Relaxed surfaces of ScPtP (P-62m)

Miller indices refer to the conventional cell with roughly a = 6.6 Å, c = 3.8 Å. A slab's termination, or an adsorbate's site, needn't be the most stable one. Unless it was free, the lattice is the bulk crystal's, which may come from another functional.

A (10-11) slab (9 P, 9 Pt and 9 Sc atoms), relaxed in RPBE with the first 11 atoms held:
27
Lattice="6.6426 0 0 3.3213 6.931 0 0 0 24.2134" pbc="T T F"
Sc 4.658 6.087 10.346
Pt 1.8 2.156 10.659
Sc 7.98 5.157 10.971
Pt 5.743 0.862 11.528
P 3.321 0.565 11.728
Sc 3.969 3.235 12.263
P 6.643 3.235 12.263
P 3.321 5.904 12.798
Pt 5.743 5.607 12.998
Sc 1.337 1.312 13.555
Pt 8.443 4.313 13.867
P 6.299 0.775 7.282
Pt 1.761 0.001 7.91
Sc 7.728 2.873 8.112
Pt 9.154 5.646 8.393
P 6.712 5.308 8.498
Sc 4.178 1.074 8.987
P 3.357 3.666 9.499
Pt 5.759 3.496 9.967
Sc 4.7 0.303 14.231
Pt 5.692 2.922 14.916
P 3.336 2.65 15.035
Sc 4.009 5.283 15.326
P 6.73 5.207 15.695
Pt 2.42 0.458 15.883
P 6.612 0.898 16.058
Sc 7.922 3.053 16.514

A (10-11) slab (9 P, 9 Pt and 9 Sc atoms), relaxed in RPBE with the first 17 atoms held:
27
Lattice="6.6426 0 0 3.3213 6.931 0 0 0 24.2134" pbc="T T F"
P 6.299 0.775 6.032
Pt 1.761 0.001 6.66
Sc 7.728 2.873 6.862
Pt 9.154 5.646 7.143
P 6.712 5.308 7.248
Sc 4.178 1.074 7.737
P 3.357 3.666 8.249
Pt 5.759 3.496 8.717
Sc 4.658 6.087 9.096
Pt 1.8 2.156 9.409
Sc 7.98 5.157 9.721
Pt 5.743 0.862 10.278
P 3.321 0.565 10.478
Sc 3.969 3.235 11.013
P 6.643 3.235 11.013
P 3.321 5.904 11.548
Pt 5.743 5.607 11.748
Sc 1.307 1.326 12.256
Pt 8.401 4.391 12.757
Sc 4.694 0.324 12.979
Pt 5.675 2.965 13.716
P 3.32 2.642 13.751
Sc 4.006 5.294 14.078
P 6.746 5.19 14.521
Pt 2.424 0.437 14.605
P 6.616 0.91 14.783
Sc 7.942 3.025 15.294

A (10-11) slab (9 P, 9 Pt and 9 Sc atoms), relaxed in RPBE with the first 17 atoms held:
27
Lattice="6.6426 0 0 3.3213 6.931 0 0 0 24.2134" pbc="T T F"
Sc 7.922 3.053 6.45
P 6.612 0.898 6.905
Pt 2.42 0.458 7.081
P 6.73 5.207 7.268
Sc 4.009 5.283 7.637
P 3.336 2.65 7.928
Pt 5.692 2.922 8.047
Sc 4.7 0.303 8.733
Pt 8.443 4.313 9.096
Sc 1.337 1.312 9.409
Pt 5.743 5.607 9.966
P 3.321 5.904 10.166
Sc 3.969 3.235 10.7
P 6.643 3.235 10.7
P 3.321 0.565 11.235
Pt 5.743 0.862 11.435
Sc 7.98 5.157 11.992
Pt 1.735 2.199 12.172
Sc 4.622 6.202 12.669
Pt 5.711 3.542 12.984
P 3.319 3.654 13.446
Sc 4.158 1.069 13.984
P 6.696 5.3 14.463
Pt 9.131 5.632 14.572
Sc 7.685 2.804 14.775
Pt 5.078 6.904 15.119
P 6.271 0.748 15.702

A (10-11) slab with H added as an adsorbate (1 H, 9 P, 9 Pt and 9 Sc atoms), relaxed in RPBE with the first 17 atoms held:
28
Lattice="6.6426 0 0 3.3213 6.931 0 0 0 24.2134" pbc="T T F"
P 6.299 0.775 6.032
Pt 1.761 0.001 6.66
Sc 7.728 2.873 6.862
Pt 9.154 5.646 7.143
P 6.712 5.308 7.248
Sc 4.178 1.074 7.737
P 3.357 3.666 8.249
Pt 5.759 3.496 8.717
Sc 4.658 6.087 9.096
Pt 1.8 2.156 9.409
Sc 7.98 5.157 9.721
Pt 5.743 0.862 10.278
P 3.321 0.565 10.478
Sc 3.969 3.235 11.013
P 6.643 3.235 11.013
P 3.321 5.904 11.548
Pt 5.743 5.607 11.748
Sc 1.292 1.323 12.256
Pt 8.379 4.418 12.663
Sc 4.693 0.368 12.979
P 3.294 2.662 13.616
Pt 5.64 3.077 13.699
Sc 3.837 5.3 14.359
P 6.695 5.259 14.418
Pt 2.377 0.476 14.576
P 6.621 1.066 14.728
Sc 8.061 3.23 15.311
H 2.824 4.525 15.941

A (10-11) slab with H added as an adsorbate (1 H, 9 P, 9 Pt and 9 Sc atoms), relaxed in RPBE with the first 17 atoms held:
28
Lattice="6.6426 0 0 3.3213 6.931 0 0 0 24.2134" pbc="T T F"
Sc 7.922 3.053 6.45
P 6.612 0.898 6.905
Pt 2.42 0.458 7.081
P 6.73 5.207 7.268
Sc 4.009 5.283 7.637
P 3.336 2.65 7.928
Pt 5.692 2.922 8.047
Sc 4.7 0.303 8.733
Pt 8.443 4.313 9.096
Sc 1.337 1.312 9.409
Pt 5.743 5.607 9.966
P 3.321 5.904 10.166
Sc 3.969 3.235 10.7
P 6.643 3.235 10.7
P 3.321 0.565 11.235
Pt 5.743 0.862 11.435
Sc 7.98 5.157 11.992
Pt 1.744 2.19 12.186
Sc 4.617 6.179 12.64
Pt 5.72 3.509 12.989
P 3.318 3.672 13.453
Sc 4.167 1.069 13.94
P 6.682 5.295 14.448
Pt 9.173 5.677 14.583
Sc 7.666 2.76 14.773
Pt 4.973 6.921 15.193
H 2.753 1.154 15.688
P 6.158 0.724 15.806

A (10-11) slab with H added as an adsorbate (1 H, 9 P, 9 Pt and 9 Sc atoms), relaxed in RPBE with the first 17 atoms held:
28
Lattice="6.6426 0 0 3.3213 6.931 0 0 0 24.2134" pbc="T T F"
Sc 7.922 3.053 6.45
P 6.612 0.898 6.905
Pt 2.42 0.458 7.081
P 6.73 5.207 7.268
Sc 4.009 5.283 7.637
P 3.336 2.65 7.928
Pt 5.692 2.922 8.047
Sc 4.7 0.303 8.733
Pt 8.443 4.313 9.096
Sc 1.337 1.312 9.409
Pt 5.743 5.607 9.966
P 3.321 5.904 10.166
Sc 3.969 3.235 10.7
P 6.643 3.235 10.7
P 3.321 0.565 11.235
Pt 5.743 0.862 11.435
Sc 7.98 5.157 11.992
Pt 1.734 2.181 12.196
Sc 4.613 6.185 12.653
Pt 5.727 3.521 13.011
P 3.33 3.673 13.43
Sc 4.1 1.053 13.932
P 6.682 5.331 14.444
Pt 9.11 5.605 14.59
Sc 7.716 2.846 14.754
Pt 5.052 6.879 15.155
P 6.256 0.763 15.715
H 5.991 0.631 17.118
